Relaxed crystal structures

MnAl3 (Pnma), relaxed in r2SCAN:
{"group": "Pnma", "cell": {"a": 4.75, "b": 4.532, "c": 10.795}, "sites": [["Mn", "4c", 0.0866, 0.25, 0.0634], ["Al", "4c", 0.0711, 0.25, 0.3088], ["Al", "4c", 0.1039, 0.25, 0.5549], ["Al", "4c", 0.0871, 0.25, 0.8254]]}
